Relaxed structures: Fm-3m KCl(100) on P42/mnm MgF2(110)

2 cells of KCl(100) on 2 of MgF2(110), with [010] along [001]; the film is strained by +3.9% and −3.0% in the plane and +0.2% along its normal. The learned potential PET-MAD placed the film on the substrate, for up to three pairs of terminations. DFT then relaxed up to 6 Å on each side of the interface, with the rest of the substrate held and the rest of the film rigid, and the same atoms of each slab alone.

The interface (12 Cl, 48 F, 12 K and 24 Mg atoms), relaxed in r2SCAN+rVV10:
96
Lattice="6.0533 0 0 0 6.4861 0 0 0 50.4" pbc="T T F"
F 3.024 0.006 7.008
F 6.051 0.006 7.008
Mg 1.512 0.001 8.158
Mg 4.538 0.001 8.158
F 1.515 2.018 8.206
F 4.542 2.018 8.206
F 1.515 4.469 8.195
F 4.542 4.469 8.195
Mg 0.002 3.244 8.413
Mg 3.028 3.244 8.413
F 3.025 6.482 9.564
F 6.051 6.482 9.564
F 0 3.248 10.321
F 3.027 3.248 10.321
Mg 0 0 11.537
Mg 3.027 0 11.537
F 1.514 1.288 11.57
F 4.54 1.288 11.57
Mg 1.513 3.245 11.618
Mg 4.54 3.245 11.618
F 1.514 5.201 11.575
F 4.541 5.201 11.575
F 0 3.243 12.868
F 3.027 3.243 12.868
F 0 0 13.552
F 3.027 0 13.552
Mg 1.513 0 14.831
Mg 4.54 0 14.831
F 1.513 1.963 14.831
F 4.54 1.963 14.831
Mg 0 3.243 14.831
Mg 3.027 3.243 14.831
F 1.513 4.523 14.831
F 4.54 4.523 14.831
F 0 0 16.111
F 3.027 0 16.111
F 0 3.243 16.795
F 3.027 3.243 16.795
Mg 0 0 18.074
Mg 3.027 0 18.074
F 1.513 1.28 18.074
F 4.54 1.28 18.074
Mg 1.513 3.243 18.074
Mg 4.54 3.243 18.074
F 1.513 5.206 18.074
F 4.54 5.206 18.074
F 0 3.243 19.354
F 3.027 3.243 19.354
F 0 0 20.038
F 3.027 0 20.038
Mg 4.54 0.004 21.321
F 1.513 1.955 21.329
F 4.54 1.961 21.32
Mg 0 3.243 21.338
Mg 3.026 3.243 21.338
F 1.513 4.524 21.317
F 4.54 4.53 21.328
Mg 1.513 6.481 21.32
F 0.001 6.484 22.621
F 3.025 6.484 22.622
F 0.001 3.245 23.3
F 3.024 3.245 23.3
F 4.54 1.238 24.515
F 1.513 5.25 24.533
Mg 3.027 0.001 24.583
Mg 6.052 0 24.582
Mg 4.539 3.201 24.648
Mg 1.512 3.285 24.653
F 1.513 1.244 24.793
F 4.539 5.24 24.79
F 3.027 3.239 25.837
F 6.051 3.238 25.837
Cl 4.534 1.091 27.671
Cl 1.507 5.349 27.71
K 1.508 1.952 27.783
K 4.535 4.501 27.784
K 4.532 1.445 30.812
Cl 1.505 1.726 30.845
Cl 4.531 4.688 30.845
K 1.505 4.966 30.824
K 1.504 1.579 33.946
Cl 4.531 1.579 33.946
Cl 1.504 4.822 33.946
K 4.531 4.822 33.946
Cl 1.504 1.579 37.073
K 4.531 1.579 37.073
K 1.504 4.822 37.073
Cl 4.531 4.822 37.073
K 1.512 1.587 40.197
Cl 4.537 1.58 40.197
Cl 1.511 4.823 40.197
K 4.538 4.83 40.197
Cl 1.506 1.582 43.316
K 4.533 1.583 43.288
K 1.506 4.826 43.288
Cl 4.533 4.825 43.316

The strained slab of Fm-3m KCl(100) alone (12 Cl and 12 K atoms), relaxed in r2SCAN+rVV10:
24
Lattice="6.0533 0 0 0 6.4861 0 0 0 28.8" pbc="T T F"
K 1.5 1.557 6.624
Cl 4.527 1.558 6.595
Cl 1.5 4.801 6.595
K 4.527 4.801 6.624
Cl 1.498 1.553 9.713
K 4.526 1.553 9.713
K 1.499 4.796 9.713
Cl 4.524 4.796 9.713
K 1.497 1.552 12.835
Cl 4.524 1.552 12.835
Cl 1.497 4.795 12.835
K 4.524 4.795 12.835
Cl 1.497 1.552 15.962
K 4.524 1.552 15.962
K 1.497 4.795 15.962
Cl 4.524 4.795 15.962
K 1.505 1.559 19.086
Cl 4.531 1.553 19.086
Cl 1.504 4.796 19.086
K 4.532 4.802 19.086
Cl 1.5 1.554 22.206
K 4.527 1.556 22.177
K 1.5 4.799 22.177
Cl 4.527 4.797 22.206
